Relaxed crystal structures

Ag2FeF6 (P42/m), relaxed in r2SCAN+U:
{"group": "P4_2/m", "cell": {"a": 5.739, "c": 8.05}, "sites": [["Fe", "2e", 0, 0, 0.25], ["Ag", "2f", 0.5, 0.5, 0.25], ["Ag", "2c", 0, 0.5, 0], ["F", "2a", 0, 0, 0], ["F", "2b", 0.5, 0.5, 0], ["F", "8k", 0.1563, 0.2945, 0.2349]]}

RbFe2F6 (P42/mmc), relaxed in r2SCAN+U:
{"group": "P4_2/mmc", "cell": {"a": 5.759, "c": 7.966}, "sites": [["Fe", "2e", 0, 0, 0.25], ["Fe", "2f", 0.5, 0.5, 0.25], ["Rb", "2c", 0, 0.5, 0], ["F", "2a", 0, 0, 0], ["F", "2b", 0.5, 0.5, 0], ["F", "8n", 0.2372, 0.2372, 0.25]]}

Fe2Sc3F15 (P4/mmm), relaxed in r2SCAN+U:
{"group": "P4/mmm", "cell": {"a": 3.968, "c": 19.78}, "sites": [["Fe", "2g", 0, 0, 0.0968], ["Sc", "2g", 0, 0, 0.2958], ["Sc", "1b", 0, 0, 0.5], ["F", "1a", 0, 0, 0], ["F", "2g", 0, 0, 0.1935], ["F", "2g", 0, 0, 0.3979], ["F", "4i", 0, 0.5, 0.0968], ["F", "4i", 0, 0.5, 0.296], ["F", "2e", 0, 0.5, 0.5]]}

Fe3In2F15 (P4/mmm), relaxed in r2SCAN+U:
{"group": "P4/mmm", "cell": {"a": 3.988, "c": 19.818}, "sites": [["Fe", "1a", 0, 0, 0], ["Fe", "2g", 0, 0, 0.193], ["In", "2g", 0, 0, 0.3948], ["F", "2g", 0, 0, 0.0965], ["F", "2g", 0, 0, 0.2893], ["F", "1b", 0, 0, 0.5], ["F", "2f", 0, 0.5, 0], ["F", "4i", 0, 0.5, 0.193], ["F", "4i", 0, 0.5, 0.3948]]}

RbFe2F7 (I4/mmm), relaxed in r2SCAN+U:
{"group": "I4/mmm", "cell": {"a": 3.951, "c": 16.094}, "sites": [["Rb", "2b", 0, 0, 0.5], ["Fe", "4e", 0, 0, 0.1399], ["F", "2a", 0, 0, 0], ["F", "4e", 0, 0, 0.2497], ["F", "8g", 0, 0.5, 0.1212]]}
